Relaxed structures: amorphous Hf70Lu30 oxynitride with 50% N

A learned potential made each cell by melting and quenching, and DFT then relaxed it at 0 K.

A cell of the glass, with its volume free (Hf28Lu12N30O29), relaxed in r2SCAN+rVV10:
99
Lattice="10.9462 0 0 0 10.9462 0 0 0 10.9462" pbc="T T T"
N 1.939 0.366 0.035
Lu 4.882 6.936 0.028
Hf 1.481 7.043 0.007
O 1.049 3.133 0.127
Lu 8.895 7.737 0.228
Lu 3.604 9.897 0.213
Hf 10.374 4.393 0.334
Hf 0.319 9.978 0.516
N 3.073 5.769 0.749
Hf 8.2 10.94 0.718
O 3.6 3.019 0.971
N 10.535 6.327 0.986
O 4.664 0.662 1.181
N 9.539 9.45 1.526
O 4.618 8.374 1.552
N 1.547 8.525 1.669
Hf 2.526 1.459 1.894
O 7.609 7.009 1.878
O 9.618 3.8 2.065
N 6.833 10.061 2.161
O 0.583 0.78 2.316
O 8.695 1.014 2.435
O 6.236 4.183 2.453
Lu 3.645 4.754 2.735
N 2.947 10.495 2.728
Lu 8.129 5.195 2.84
Hf 0.216 7.268 2.791
Hf 6.351 8.23 2.858
Hf 4.981 0.042 3.105
Hf 3.231 8.126 3.196
Lu 10.233 2.214 3.337
N 4.193 1.956 3.445
N 1.717 3.311 3.453
O 4.797 6.624 3.453
Hf 8.817 10.092 3.472
N 1.968 6.325 3.622
Hf 1.014 10.309 3.736
O 10.176 5.874 3.959
N 10.429 8.784 3.975
Lu 6.048 2.949 4.082
N 4.852 9.144 4.205
Hf 0.92 4.84 4.638
N 7.639 8.7 4.586
O 10.114 0.389 4.662
O 6.396 0.554 4.755
O 2.126 8.937 4.784
Hf 2.957 2.354 4.981
N 7.674 5.539 5.003
O 4.619 4.222 5.054
O 7.956 2.749 5.178
O 1.656 0.708 5.276
O 10.514 3.148 5.43
Lu 5.593 6.15 5.481
Lu 9.33 7.484 5.491
Hf 6.134 9.573 5.639
O 2.149 4.032 6.215
Hf 8.57 4.4 6.377
Hf 10.679 1.361 6.519
N 4.316 1.889 6.543
Hf 7.195 1.471 6.572
Hf 1.626 9.546 6.618
N 10.509 5.58 6.754
O 5.935 7.953 6.838
O 10.667 8.944 6.78
O 3.575 9.905 7.185
O 4.329 5.972 7.296
N 8.914 0.733 7.383
Lu 4.198 3.899 7.438
O 6.367 10.687 7.373
O 1.858 7.769 7.475
O 7.278 5.659 7.679
N 7.341 3.072 7.83
Hf 0.803 4.264 7.781
N 1.145 0.352 7.866
Hf 3.337 0.828 7.912
Lu 3.917 7.915 8.019
N 9.019 7.744 8.075
N 10.582 2.716 8.245
Hf 0.025 7.195 8.174
Hf 7.102 7.604 8.539
Lu 9.663 9.89 8.595
O 2.473 2.916 8.684
Hf 8.77 2.107 9.203
Hf 6.958 4.56 9.335
Hf 6.23 10.447 9.312
N 1.053 5.517 9.441
N 5.396 8.619 9.518
N 4.472 0.658 9.56
Hf 0.849 1.514 9.685
N 4.93 3.999 9.727
N 0.103 8.509 9.985
N 7.945 9.447 9.966
O 3.062 7.97 10.069
N 8.71 3.965 10.202
O 6.953 6.44 10.22
N 10.024 0.622 10.325
N 7.091 1.288 10.395
Hf 2.84 4.177 10.469
Hf 5.22 2.069 10.774

A cell of the glass, with its volume free (Hf29Lu12N30O31), relaxed in r2SCAN+rVV10:
102
Lattice="11.0059 0 0 0 11.0059 0 0 0 11.0059" pbc="T T T"
N 0.216 5.329 0.103
N 10.201 8.091 0.089
O 3.402 5.3 0.158
N 0.349 2.293 0.361
O 9.266 0.422 0.465
O 5.97 4.363 0.476
O 5.765 1.676 0.741
Hf 1.824 4.088 0.739
Hf 3.045 8.919 0.668
N 8.632 2.955 0.851
Hf 1.777 0.902 1.111
Hf 5.197 6.105 1.12
N 6.863 9.898 1.105
N 3.121 2.523 1.371
Hf 0.258 6.82 1.623
Lu 9.31 9.559 1.552
N 4.583 8.054 1.665
Hf 8.234 5.018 1.796
Hf 9.877 1.854 2.005
O 3.075 10.562 2.048
N 6.978 6.594 2.156
O 2.036 7.935 2.231
O 0.283 0.246 2.311
Lu 5.145 0.36 2.27
O 1.623 5.306 2.419
N 9.798 5.988 2.723
Hf 6.509 8.552 2.726
O 10.778 8.54 2.771
Hf 4.2 3.39 2.955
N 4.55 5.393 2.958
O 7.32 3.977 3.326
O 10.908 3.046 3.379
Hf 3.515 7.103 3.464
N 8.349 9.025 3.534
O 8.74 1.356 3.724
Lu 1.259 9.774 3.704
N 5.151 1.86 3.94
O 5.821 10.167 3.99
O 2.805 3.371 4.315
Hf 1.109 4.647 4.338
Lu 6.536 5.789 4.272
Hf 9.674 7.437 4.266
O 5.333 7.627 4.335
Lu 7.848 10.645 4.806
Hf 6.94 2.734 4.883
O 2.843 8.617 4.932
Hf 10.395 2.108 5.139
O 2.749 5.969 5.056
N 1.163 0.596 5.178
N 0.189 6.276 5.256
Lu 3.247 1.482 5.433
N 8.265 6.579 5.452
O 0.118 8.903 5.481
O 5.839 4.238 5.654
Lu 4.892 9.245 5.812
N 8.801 3.309 5.86
N 0.544 3.557 6.047
Hf 1.599 7.387 6.232
O 9.524 0.303 6.291
O 7.221 9.467 6.544
N 7.018 1.395 6.661
Lu 4.007 4.877 6.674
Lu 9.81 5.23 6.652
Hf 0.365 10.514 6.73
O 3.318 2.885 7.047
N 4.119 10.993 7.014
O 5.125 7.5 7.13
Lu 7.24 7.311 7.167
N 2.527 6.259 7.701
Hf 1.428 2.936 7.844
Hf 8.21 2.916 7.762
O 1.728 9.169 7.77
Hf 8.27 10.524 7.976
Hf 5.565 1.177 8.089
N 7.986 5.34 8.065
N 1.148 0.97 8.214
O 10.218 3.578 8.471
N 10.79 6.871 8.477
O 4.82 4.982 8.717
N 10.186 10.043 8.667
Hf 2.974 10.721 8.746
O 8.959 1.402 9.003
Lu 4.12 7.141 8.974
O 7.872 8.481 9.015
N 6.572 2.81 9.21
Hf 1.407 5.826 9.343
N 6.695 10.94 9.286
O 3.917 1.314 9.46
Hf 0.481 8.737 9.547
N 1.946 3.823 9.58
Hf 6.696 4.937 9.57
Hf 9.143 6.955 9.733
Hf 10.776 0.712 9.757
N 4.191 9.318 9.915
O 5.972 6.966 10.201
O 2.094 7.55 10.33
Hf 6.238 9.166 10.325
Lu 4.38 3.187 10.401
Hf 9.993 3.855 10.476
N 1.451 10.443 10.601
N 8.49 5.342 10.735
Hf 7.444 1.433 10.787

A cell of the glass, with its volume free (Hf29Lu13N31O31), relaxed in r2SCAN+rVV10:
104
Lattice="11.1657 0 0 0 11.1657 0 0 0 11.1657" pbc="T T T"
O 5.716 0.279 0.179
N 3.459 9.487 0.725
O 6.348 8.604 0.784
O 10.639 11.101 0.762
Hf 9.755 1.73 0.854
N 11.032 3.327 1.125
Hf 6.415 2.205 1.182
Lu 3.917 4.84 1.174
N 3.356 6.934 1.265
N 10.544 6.718 1.601
Lu 9.196 4.729 1.712
Hf 1.386 7.466 1.845
Lu 8.197 7.96 1.828
N 8.229 2.747 1.922
O 8.391 10.326 1.866
O 5.534 3.865 2.248
Hf 4.833 8.302 2.194
Hf 2.798 10.64 2.284
N 1.083 9.492 2.368
O 2.541 1.447 2.549
O 5.669 1.18 2.784
Hf 1.073 2.89 2.83
N 2.616 4.226 2.762
Hf 10.286 10.456 2.758
N 10.347 1.307 3.136
N 8.05 6.14 3.085
N 4.068 9.779 3.531
O 9.489 8.553 3.563
Lu 4.192 2.64 3.689
O 10.591 4.508 3.697
Hf 10.316 6.57 3.734
N 6.494 8.882 3.722
N 4.635 6.807 3.773
N 1.175 7.027 3.908
Hf 8.408 2.173 3.999
Hf 6.365 5.282 4.009
Hf 5.849 10.931 4.228
Lu 2.839 5.519 4.426
N 7.126 3.542 4.701
O 11.105 10.272 4.694
O 7.754 0.387 4.833
N 1.378 2.736 4.911
Hf 7.973 8.087 4.92
Hf 1.319 8.867 4.87
O 4.548 4.33 5.093
Hf 4.755 8.31 5.217
N 4.709 1.329 5.449
Lu 0.039 1.014 5.552
O 9.59 2.585 5.589
Hf 11.069 4.063 5.647
O 9.519 6.681 5.556
O 6.915 6.485 5.664
N 2.996 9.272 5.967
N 5.759 9.986 6.295
N 1.752 4.974 6.542
Lu 6.001 3.158 6.55
N 0.525 8.281 6.676
N 8.196 8.861 6.81
Hf 4.033 0.095 6.856
Hf 2.307 2.878 6.877
Hf 7.797 10.981 6.865
N 2.008 0.569 6.989
O 4.827 7.367 6.988
O 9.848 0.03 7.225
O 0.169 2.597 7.239
O 9.981 4.888 7.21
Hf 8.276 6.208 7.293
N 7.397 1.679 7.619
Hf 10.171 9.115 7.696
N 4.116 3.655 7.784
Lu 3.724 5.768 7.758
Hf 2.111 9.069 7.833
Lu 9.194 2.982 7.935
Lu 0.438 6.214 7.863
N 7.445 4.484 8.007
Hf 6.061 8.728 8.095
O 2.287 7.161 8.636
O 9.764 7.298 8.575
Lu 0.629 0.88 8.695
O 7.006 7.092 8.726
N 4.578 0.982 8.779
O 1.905 2.663 8.94
N 4.049 9.171 9.049
N 0.488 9.813 8.958
N 7.065 10.352 9.045
Hf 6.58 1.247 9.388
Hf 3.894 2.825 9.567
O 10.36 2.244 9.87
Lu 6.643 5.232 9.854
N 0.134 5.381 9.865
O 4.479 6.033 9.899
Hf 4.066 10.766 10.331
O 2.217 0.419 10.457
N 5.791 3.091 10.533
Hf 0.745 3.634 10.454
Hf 3.278 7.62 10.46
Hf 10.143 6.865 10.673
O 7.996 1.101 10.972
O 2.727 3.779 11.003
O 1.176 7.813 10.957
O 9.023 8.663 10.993
O 8.44 5.754 11.098
Lu 0.946 9.958 11.06
Hf 7.565 10.131 11.142

A cell of the glass, with its volume free (Hf28Lu12N30O29), relaxed in r2SCAN+rVV10:
99
Lattice="11.0241 0 0 0 11.0241 0 0 0 11.0241" pbc="T T T"
Hf 1.868 0.139 0.07
N 7.405 9.179 0.111
Hf 0.386 7.52 0.159
Hf 3.626 8.514 0.204
Hf 7.046 2.748 0.281
Hf 10.189 4.273 0.443
Lu 4.831 5.115 0.577
N 7.322 0.904 1.088
Lu 9.162 10.377 1.054
N 4.773 7.169 1.295
O 8.614 3.548 1.417
N 0.663 3.188 1.515
N 2.99 4.498 1.52
N 10.889 5.912 1.5
N 4.887 10.174 1.55
N 2.037 7.912 1.577
O 10.211 8.518 1.771
N 5.76 3.541 1.891
N 7.866 6.474 2.042
Lu 6.485 8.336 2.031
N 1.904 10.969 2.088
Hf 1.228 4.83 2.721
Hf 6.237 0.974 2.841
Hf 0.897 9.219 2.792
Lu 7.489 4.427 2.933
O 10.255 11.004 3.019
Lu 0.833 1.614 3.101
Hf 9.591 6.941 3.125
Hf 3.57 7.295 3.09
Hf 3.639 10.561 3.143
O 4.198 1.608 3.231
Hf 3.945 3.675 3.169
O 7.534 10.324 3.243
O 5.347 8.16 3.852
O 10.333 5.137 4.024
N 2.976 5.591 3.968
N 2.641 8.923 3.982
N 7.381 2.152 4.109
O 1.978 3.216 4.062
O 10.956 8.189 4.254
Hf 8.859 0.745 4.35
O 5.307 10.831 4.554
N 8.214 7.718 4.736
O 10.396 2.041 4.87
O 7.782 4.82 5.045
Hf 6.651 9.212 5.007
N 2.186 0.462 5.054
O 4.809 3.586 5.069
Lu 4.14 1.455 5.528
Hf 9.74 4.009 5.68
Lu 9.827 8.872 5.939
Hf 2.119 9.614 5.86
N 8.262 10.611 5.921
Hf 6.646 3.332 5.971
Lu 2.606 4.811 6.051
Lu 1.085 1.819 6.396
Hf 7.671 6.578 6.441
O 6.186 8.093 6.602
O 0.44 3.835 6.714
O 5.79 1.685 6.981
O 3 2.651 6.976
O 1.22 6.17 7.024
N 8.418 2.683 7.057
N 3.578 9.35 7.129
N 9.296 5.333 7.195
O 3.842 6.136 7.211
N 0.621 9.054 7.198
N 6.489 4.852 7.41
Hf 7.632 0.713 7.518
O 8.766 7.958 7.479
O 0.507 0.797 8.108
Lu 2.248 7.58 8.184
Hf 5.118 8.905 8.277
Hf 0.032 5.237 8.397
Hf 8.131 4.272 8.608
Hf 5.079 5.723 8.647
N 6.558 10.337 8.613
O 9.146 10.921 8.726
Lu 4.22 2.341 8.805
Hf 0.091 9.854 9.005
O 6.665 7.335 9.075
Hf 8.127 9.012 9.106
Hf 10.388 1.725 9.45
O 4.073 7.44 9.506
N 0.348 3.544 9.691
N 3.903 4.339 9.682
O 1.182 6.377 9.722
O 8.612 2.669 9.902
N 9.424 5.45 9.878
O 5.929 1.728 9.955
O 4.337 9.979 9.975
N 9.916 8.524 10.069
N 1.695 9.217 10.185
N 2.809 1.734 10.347
O 6.697 4.8 10.271
Hf 2.149 3.536 10.83
Lu 7.929 6.645 10.85
Hf 6.043 10.776 10.784
N 10.868 0.39 10.862

A cell of the glass, with its volume free (Hf29Lu12N30O31), relaxed in r2SCAN+rVV10:
102
Lattice="11.0697 0 0 0 11.0697 0 0 0 11.0697" pbc="T T T"
N 5.419 5.629 0.05
O 7.954 8.092 0.03
Hf 9.84 1.973 0.121
Hf 9.256 9.794 0.146
Lu 6.313 9.431 0.438
O 5.79 2.611 0.493
N 1.4 9.338 0.641
N 2.515 7.002 0.839
Lu 2.107 2.252 0.884
O 0.115 3.435 0.929
Hf 6.951 4.391 0.932
Lu 3.515 9.358 0.898
Hf 1.238 5.261 0.969
Hf 9.237 6.682 0.983
O 10.081 0.222 1.278
Hf 6.917 1.205 1.42
N 8.358 2.693 1.411
O 5.075 10.997 1.365
Hf 4.328 6.268 1.709
N 9.942 8.517 1.773
N 2.829 4.354 2.05
N 5.351 8.056 1.992
Hf 0.83 8.026 2.069
N 7.572 10.154 2.211
N 8.206 5.513 2.359
N 0.2 5.946 2.581
O 3.117 1.606 2.73
Lu 9.792 3.88 2.676
O 5.591 4.812 2.769
Hf 9.287 10.126 3.056
Hf 4.238 3.293 3.187
O 3.257 9.604 3.188
N 5.992 1.761 3.318
Hf 4.46 0.226 3.423
Hf 6.602 8.529 3.561
O 3.192 6.684 3.922
Hf 1.626 4.98 3.994
O 0.824 8.481 4.028
N 0.362 3.407 4.093
O 8.656 8.586 4.242
Hf 7.325 5.27 4.26
O 8.985 0.493 4.495
N 8.507 3.502 4.527
O 5.864 10.121 4.516
Hf 7.463 1.806 4.753
N 3.18 3.77 4.837
Hf 2.708 8.494 4.81
N 6.158 6.98 4.887
Hf 10.258 7.307 4.963
O 4.073 0.983 5.287
Hf 1.509 2.079 5.289
O 1.347 0.052 5.442
N 8.732 6.09 5.527
O 5.989 4.074 5.649
Lu 4.41 5.705 5.64
N 0.545 5.75 5.666
Hf 10.05 4.117 5.794
Lu 10.303 11.043 6.219
O 10.647 8.728 6.267
N 3.612 9.567 6.342
N 10.711 2.199 6.386
O 3.017 7.155 6.517
Hf 5.431 10.594 6.487
O 6.723 1.382 6.6
Lu 4.274 2.645 6.743
Hf 7.076 7.396 6.822
N 2.227 2.048 7.23
Hf 2.468 11.002 7.28
O 3.416 4.648 7.368
Hf 1.668 5.777 7.448
O 9.05 4.243 7.545
N 5.969 8.951 7.469
Lu 6.97 4.17 7.572
N 8.814 10.317 7.611
O 4.428 0.584 8.023
N 5.865 6.113 7.97
O 0.577 0.129 8.129
Hf 4.029 8.259 8.136
Hf 9.824 8.664 8.133
Hf 0.327 2.297 8.317
O 0.311 7.069 8.322
N 8.426 7.21 8.428
O 0.642 4.334 8.473
Lu 7.881 0.809 8.607
O 5.467 3.121 8.653
N 2.505 9.423 8.967
Lu 9.835 5.509 9.088
O 2.831 6.619 9.091
N 9.434 2.139 9.259
Lu 4.169 4.837 9.42
Hf 6.759 6.799 9.841
N 10.662 9.28 9.898
Lu 4.571 1.599 10.038
Hf 1.324 7.737 10.07
O 5.132 8.37 10.055
Hf 1.245 10.662 10.113
O 0.705 1.552 10.397
O 3.175 3.183 10.384
N 8.136 5.365 10.6
N 7.599 0.081 10.693
N 10.956 6.395 10.905
O 2.983 0.406 10.977
